Relaxed surfaces of Au7Hg (Fm-3m)

Miller indices refer to the conventional cell with roughly a = 8.4 Å. A slab's termination, or an adsorbate's site, needn't be the most stable one. Unless it was free, the lattice is the bulk crystal's, which may come from another functional.

A (111) slab with Au6Hg6 beyond the crystal's formula (13 Au and 7 Hg atoms), relaxed in r2SCAN+rVV10:
20
Lattice="5.8433 0 0 -2.9216 5.0604 0 0 0 23.762" pbc="T T F"
Hg 4.39 0.852 6.72
Hg 0.009 3.379 6.663
Hg 2.933 3.375 6.72
Au 1.461 0.844 7.198
Au -1.444 2.54 9.478
Au 1.466 2.56 9.465
Au 0.028 5.05 9.465
Au 2.92 5.059 9.507
Au 0 1.687 11.881
Hg 2.922 1.687 11.881
Au -1.461 4.217 11.881
Au 1.461 4.217 11.881
Au 1.444 0.834 14.284
Au 4.378 0.813 14.297
Au 0.002 3.375 14.255
Au 2.893 3.384 14.297
Au 4.382 2.53 16.564
Hg 1.454 2.521 17.042
Hg -0.011 5.059 17.042
Hg 2.913 5.056 17.099

A (111) slab with Hg8 beyond the crystal's formula (28 Au and 12 Hg atoms), relaxed in r2SCAN+rVV10:
40
Lattice="5.8433 0 0 0 10.1209 0 0 0 23.762" pbc="T T F"
Hg 0 3.224 6.532
Hg 2.922 8.576 6.566
Hg 0 8.574 6.682
Hg 1.459 5.858 6.793
Hg 4.384 5.858 6.793
Au 1.476 0.892 7.213
Au 4.368 0.892 7.213
Au 2.922 3.352 7.196
Au 1.462 7.565 9.413
Au 4.381 7.565 9.413
Au 1.428 2.576 9.524
Au 4.415 2.576 9.524
Au 0 5.09 9.462
Au 2.922 5.101 9.501
Au 2.922 10.038 9.494
Au 0 10.062 9.526
Au 0 1.687 11.881
Hg 2.922 1.687 11.881
Au 1.464 4.233 11.892
Au 4.38 4.233 11.892
Hg 0 6.747 11.881
Au 2.922 6.747 11.881
Au 1.464 9.261 11.87
Au 4.38 9.261 11.87
Au 1.428 0.797 14.238
Au 4.415 0.797 14.238
Au 0 3.432 14.236
Au 2.922 3.456 14.268
Au 1.462 5.929 14.349
Au 4.381 5.929 14.349
Au 0 8.404 14.3
Au 2.922 8.393 14.261
Au 1.476 2.482 16.549
Au 4.368 2.482 16.549
Au 2.922 0.021 16.566
Hg 1.459 7.636 16.969
Hg 4.384 7.636 16.969
Hg 0 4.92 17.08
Hg 0 0.15 17.23
Hg 2.922 4.919 17.196

A (111) slab with Au3Hg beyond the crystal's formula (17 Au and 3 Hg atoms), relaxed in r2SCAN+rVV10:
20
Lattice="5.8433 0 0 -2.9216 5.0604 0 0 0 23.762" pbc="T T F"
Hg 0 3.374 6.673
Au 1.459 0.842 7.16
Au 4.384 0.842 7.16
Au 2.922 3.376 7.16
Au 0 0 9.542
Au -1.441 2.542 9.495
Au 1.441 2.542 9.495
Au 0 5.038 9.495
Au 0 1.687 11.881
Hg 2.922 1.687 11.881
Au -1.461 4.217 11.881
Au 1.461 4.217 11.881
Au 0 3.374 14.22
Au 1.441 0.832 14.267
Au 4.402 0.832 14.267
Au 2.922 3.396 14.267
Au -1.459 2.531 16.602
Au 1.459 2.531 16.602
Au 0 5.058 16.602
Hg 0 0 17.089

A (111) slab with Au6Hg4 beyond the crystal's formula (34 Au and 8 Hg atoms), relaxed in r2SCAN+rVV10:
42
Lattice="5.8433 0 0 0 10.1209 0 0 0 33.3041" pbc="T T F"
Hg 0 3.368 9.602
Hg 2.922 1.66 11.497
Hg 0 6.788 11.46
Au 0 1.608 11.928
Au 1.492 4.278 11.931
Au 4.351 4.278 11.931
Au 2.922 6.788 11.929
Au 1.464 9.261 11.928
Au 4.379 9.261 11.928
Au 2.922 3.348 14.243
Au 1.479 0.858 14.274
Au 4.364 0.858 14.274
Au 0 3.375 14.266
Au 1.439 5.921 14.276
Au 4.404 5.921 14.276
Au 0 8.416 14.293
Au 2.922 8.44 14.325
Au 1.46 2.542 16.634
Au 4.383 2.542 16.634
Hg 0 0 16.652
Au 2.922 0 16.652
Au 0 5.06 16.652
Hg 2.922 5.06 16.652
Au 1.46 7.578 16.67
Au 4.383 7.578 16.67
Au 0 1.705 19.011
Au 2.922 1.681 18.979
Au 1.439 4.2 19.028
Au 4.404 4.2 19.028
Au 0 6.746 19.038
Au 1.479 9.263 19.03
Au 4.364 9.263 19.03
Au 2.922 6.773 19.061
Au 1.464 0.859 21.376
Au 4.379 0.859 21.376
Au 2.922 3.333 21.375
Au 1.492 5.843 21.373
Au 4.351 5.843 21.373
Au 0 8.513 21.376
Hg 0 3.333 21.844
Hg 2.922 8.461 21.807
Hg 0 6.753 23.702

A (111) slab with Au8 beyond the crystal's formula (36 Au and 4 Hg atoms), relaxed in r2SCAN+rVV10:
40
Lattice="5.8433 0 0 0 10.1209 0 0 0 23.762" pbc="T T F"
Hg 0 3.382 6.734
Au 1.462 0.832 7.14
Au 4.382 0.832 7.14
Au 0 8.448 7.15
Au 2.922 8.437 7.118
Au 2.922 3.372 7.159
Au 1.464 5.921 7.159
Au 4.379 5.921 7.159
Au 0 0.019 9.54
Au 2.922 0.005 9.503
Au 1.441 2.546 9.496
Au 4.403 2.546 9.496
Au 0 5.034 9.505
Au 2.922 5.05 9.539
Au 1.467 7.596 9.512
Au 4.376 7.596 9.512
Au 0 1.687 11.881
Hg 2.922 1.687 11.881
Au 1.463 4.217 11.89
Au 4.381 4.217 11.89
Hg 0 6.747 11.881
Au 2.922 6.747 11.881
Au 1.463 9.277 11.872
Au 4.381 9.277 11.872
Au 0 3.355 14.222
Au 1.467 5.898 14.25
Au 4.376 5.898 14.25
Au 2.922 8.444 14.223
Au 1.441 0.828 14.266
Au 4.403 0.828 14.266
Au 2.922 3.368 14.259
Au 0 8.46 14.257
Au 2.922 0.002 16.603
Au 1.462 2.542 16.622
Au 4.382 2.542 16.622
Au 0 5.046 16.613
Au 2.922 5.057 16.644
Au 1.464 7.574 16.603
Au 4.379 7.574 16.603
Hg 0 10.113 17.028

A (111) slab with AuHg3 beyond the crystal's formula (15 Au and 5 Hg atoms), relaxed in r2SCAN+rVV10:
20
Lattice="5.8433 0 0 -2.9216 5.0604 0 0 0 23.762" pbc="T T F"
Hg 4.482 0.786 6.702
Hg 0.1 3.316 6.687
Au 1.562 0.782 7.19
Au 3.025 3.316 7.19
Au -1.403 2.503 9.5
Au 1.47 2.525 9.477
Au -2.902 5.049 9.508
Au 0.053 5.024 9.5
Au 0 1.687 11.881
Hg 2.922 1.687 11.881
Au -1.461 4.217 11.881
Au 1.461 4.217 11.881
Au 4.373 0.849 14.285
Au 1.403 0.871 14.262
Au -0.02 3.385 14.254
Au 2.869 3.41 14.262
Au 2.818 0.057 16.572
Au 4.281 2.591 16.572
Hg 5.744 0.058 17.075
Hg 1.361 2.588 17.06

A (111) slab with Au3Hg3 beyond the crystal's formula (17 Au and 5 Hg atoms), relaxed in r2SCAN+rVV10:
22
Lattice="5.8433 0 0 -2.9216 5.0604 0 0 0 33.3041" pbc="T T F"
Hg 0 3.374 9.547
Hg 2.922 1.687 11.543
Au 0 1.659 11.936
Au -1.485 4.231 11.936
Au 1.485 4.231 11.936
Au 1.482 0.855 14.278
Au 4.362 0.855 14.278
Au 2.922 3.35 14.278
Au 0 3.374 14.298
Hg 0 0 16.652
Au 2.922 0 16.652
Au -1.461 2.53 16.652
Au 1.461 2.53 16.652
Au 0 1.711 19.026
Au 2.922 1.687 19.006
Au -1.44 4.205 19.026
Au 1.44 4.205 19.026
Au 1.436 0.829 21.368
Au 4.407 0.829 21.368
Au 2.922 3.402 21.368
Hg 0 3.374 21.761
Hg 2.922 1.687 23.757

A (111) slab with Au4Hg8 beyond the crystal's formula (11 Au and 9 Hg atoms), relaxed in r2SCAN+rVV10:
20
Lattice="5.8433 0 0 -2.9216 5.0604 0 0 0 23.762" pbc="T T F"
Hg 0 3.374 6.147
Hg 1.463 0.845 6.944
Hg 4.38 0.845 6.944
Hg 2.922 3.371 6.944
Au 0 0 9.504
Au -1.443 2.541 9.484
Au 1.443 2.541 9.484
Au 0 5.039 9.484
Au 0 1.687 11.881
Hg 2.922 1.687 11.881
Au -1.461 4.217 11.881
Au 1.461 4.217 11.881
Au 1.443 0.833 14.278
Au 4.401 0.833 14.278
Au 0 3.374 14.258
Au 2.922 3.395 14.278
Hg 2.922 0.002 16.818
Hg 1.463 2.529 16.818
Hg 4.38 2.529 16.818
Hg 0 0 17.615
